Relaxed structures: SiSe2

The amount of Ag in SiSe2 was varied, by putting it in place of one Si atom (site 1 of 2) in cells of 48 and 24 atoms. In each cell the atoms and the lattice relaxed.

SiSe2 (P21/c), relaxed in PBEsol+D3(BJ) (VASP):
{"group": "P2_1/c", "cell": {"a": 5.95, "b": 16.612, "c": 5.977, "beta": 98.94}, "sites": [["Se", "4e", 0.0053, 0.1833, 0.7469], ["Se", "4e", 0.0105, 0.5521, 0.2448], ["Se", "4e", 0.4913, 0.0763, 0.7462], ["Se", "4e", 0.4923, 0.1861, 0.2447], ["Si", "4e", 0.1271, 0.5647, 0.6263], ["Si", "4e", 0.3763, 0.6954, 0.8766]]}

Ag substituting for Si (site 1 of 2) in SiSe2 (P21/c), 6.25% Ag, spin-polarized, relaxed in r2SCAN+D3(BJ) (our DFT code):
48
Lattice="5.1601 0.0744 5.7004 -8.0225 0.0009 6.4547 1.3224 -16.5293 -6.1987" pbc="T T T"
Ag 2.621 -16.321 -4.203
Si 1.29 -9.282 -2.386
Se 0.276 -15.611 -1.68
Se 3.743 -13.254 -1.616
Se 0.46 -11.268 -1.636
Se 0.228 -7.413 -1.61
Se -2.881 -13.408 -1.343
Si 2.622 -11.403 -0.933
Si 0.642 -15.369 0.571
Si -2.795 -5.007 0.82
Se 2.917 -6.928 1.159
Se 2.8 -15.19 1.281
Se 2.981 -11.331 1.331
Se -0.801 -1.019 1.34
Se -0.195 -13.391 1.357
Se -6.225 -13.953 1.495
Se -0.379 -9.023 1.485
Se -0.627 -5.156 1.496
Se -3.622 -6.996 1.568
Se -3.498 -11.377 1.713
Si 1.959 -13.227 2.082
Se -3.047 -15.215 2.165
Si -1.448 -7.154 2.242
Si -4.393 -13.298 2.551
Si 2.986 -3.189 3.389
Si -0.092 -9.293 3.733
Si -3.489 -3.148 3.833
Se -1.752 -15.444 4.166
Se 1.979 -1.278 4.195
Se 2.046 -5.074 4.253
Se 2.084 -9.469 4.393
Se -0.923 -11.272 4.525
Se -1.152 -7.415 4.487
Se -1.301 -2.986 4.462
Se -4.574 -5.005 4.59
Se -4.269 -1.158 4.639
Se -4.561 -9.432 4.748
Si 4.188 -0.89 4.834
Si 1.258 -11.453 5.165
Si -2.074 -0.99 5.264
Si -4.284 -4.944 6.853
Se 1.266 -3.08 7.276
Se -1.867 -8.931 7.528
Se -1.675 -0.769 7.495
Se -2.12 -5.074 7.552
Se -5.443 -3.126 7.602
Si -2.936 -7.072 8.304
Se -2.883 -2.807 10.421

Ag substituting for Si (site 1 of 2) in SiSe2 (P21/c), 6.25% Ag, spin-polarized, relaxed in rVV10 (our DFT code):
48
Lattice="5.1163 0.0682 5.7851 -7.8934 0.0102 6.4953 1.3017 -16.7773 -6.2609" pbc="T T T"
Ag 2.57 -16.578 -4.255
Si 1.295 -9.409 -2.379
Se 0.315 -15.818 -1.692
Se 3.687 -13.489 -1.583
Se 0.229 -7.485 -1.622
Se 0.424 -11.394 -1.55
Se -2.758 -13.613 -1.298
Si 2.634 -11.564 -0.871
Si 0.703 -15.59 0.6
Si -2.796 -5.081 0.78
Se 2.824 -7.042 1.165
Se 2.899 -15.419 1.342
Se -0.141 -13.576 1.414
Se 3.07 -11.481 1.419
Se -0.811 -1.15 1.355
Se -6.187 -14.151 1.477
Se -0.356 -9.159 1.494
Se -3.645 -7.101 1.546
Se -0.602 -5.219 1.512
Se -3.435 -11.496 1.772
Se -2.955 -15.408 2.167
Si 2.045 -13.422 2.172
Si -1.441 -7.255 2.264
Si -4.338 -13.474 2.583
Si 2.96 -3.262 3.385
Si -0.061 -9.434 3.782
Si -3.486 -3.183 3.817
Se -1.646 -15.665 4.248
Se 1.933 -1.33 4.23
Se 2.025 -5.198 4.258
Se 2.147 -9.605 4.473
Se -1.137 -7.52 4.549
Se -1.259 -3.011 4.467
Se -0.906 -11.451 4.587
Se -4.544 -5.107 4.563
Se -4.279 -1.161 4.653
Se -4.389 -9.567 4.804
Si 4.182 -0.936 4.896
Si 1.307 -11.621 5.27
Si -2.047 -0.986 5.307
Si -4.227 -5.027 6.859
Se 1.204 -3.109 7.306
Se -1.79 -9.093 7.615
Se -2.021 -5.167 7.564
Se -5.371 -3.154 7.608
Se -1.633 -0.775 7.581
Si -2.863 -7.179 8.372
Se -2.738 -2.859 10.46

Ag substituting for Si (site 1 of 2) in SiSe2 (P21/c), 12.5% Ag, relaxed in r2SCAN+D3(BJ) (our DFT code):
24
Lattice="-1.2162 0.1765 6.0175 6.2761 0.2136 -0.2181 0.5894 17.4265 0.5906" pbc="T T T"
Si 4.086 12.234 0.863
Ag -0.106 1.187 1.351
Se 6.29 16.41 1.379
Se 3.02 14.132 1.535
Se 3.268 10.238 1.604
Se 6.241 12.099 1.584
Se 0.362 3.589 1.768
Se 3.437 5.532 1.858
Se 0.166 7.976 1.887
Se 3.336 1.618 2.034
Si 5.419 10.108 2.355
Si 2.381 3.662 2.652
Si 3.41 14.207 3.778
Se 4.816 1.094 3.898
Si 0.448 7.782 4.142
Se 5.563 14.557 4.43
Se 2.469 16.181 4.467
Se 2.53 12.283 4.623
Se -0.563 9.712 4.825
Se 2.697 3.673 4.931
Se 2.603 7.589 4.864
Se -0.424 5.84 4.968
Si 4.607 16.476 5.24
Si 1.735 5.622 5.643

Ag substituting for Si (site 1 of 2) in SiSe2 (P21/c), 12.5% Ag, relaxed in rVV10 (our DFT code):
24
Lattice="-1.2184 0.1735 6.0792 6.2609 0.1834 -0.2249 0.4984 17.5434 0.5659" pbc="T T T"
Si 3.978 12.292 0.79
Ag 0.076 1.197 1.281
Se 6.197 16.482 1.403
Se 6.167 12.156 1.542
Se 2.908 14.238 1.458
Se 3.139 10.27 1.571
Se 0.272 3.653 1.849
Se 3.439 5.589 1.931
Se 0.103 8 1.887
Se 3.282 1.61 2.035
Si 5.323 10.142 2.348
Si 2.347 3.675 2.715
Si 3.307 14.27 3.743
Se 4.845 1.091 3.947
Si 0.404 7.822 4.182
Se 5.494 14.611 4.422
Se 2.354 16.269 4.469
Se 2.422 12.293 4.577
Se 2.599 7.638 4.916
Se -0.628 9.791 4.866
Se 2.687 3.648 5.034
Se -0.478 5.857 5.059
Si 4.529 16.564 5.277
Si 1.724 5.644 5.742

Ag substituting for Si (site 1 of 2) in SiSe2 (P21/c), 12.5% Ag, relaxed in PBEsol+D3(BJ) (VASP):
24
Lattice="-1.1131 0.1352 5.8447 5.9013 0.1694 -0.1802 0.4502 16.8386 0.4531" pbc="T T T"
Si 3.729 11.818 0.651
Ag 0.508 1.084 1.031
Se 2.722 13.77 1.26
Se 2.867 9.836 1.41
Se 5.871 11.705 1.433
Se 5.821 15.837 1.422
Se 0.121 7.618 1.726
Se 0.153 3.437 1.757
Se 3.146 1.521 1.924
Se 3.214 5.428 1.951
Si 5.004 9.727 2.211
Si 2.186 3.496 2.657
Si 3.103 13.702 3.508
Se 4.654 1.07 3.913
Si 0.355 7.465 3.995
Se 5.241 13.962 4.234
Se 2.156 15.659 4.237
Se 2.271 11.714 4.256
Se 5.244 9.579 4.479
Se -0.535 5.521 4.829
Se 2.496 7.32 4.773
Se 2.534 3.369 4.925
Si 4.288 15.891 5.076
Si 1.613 5.357 5.574
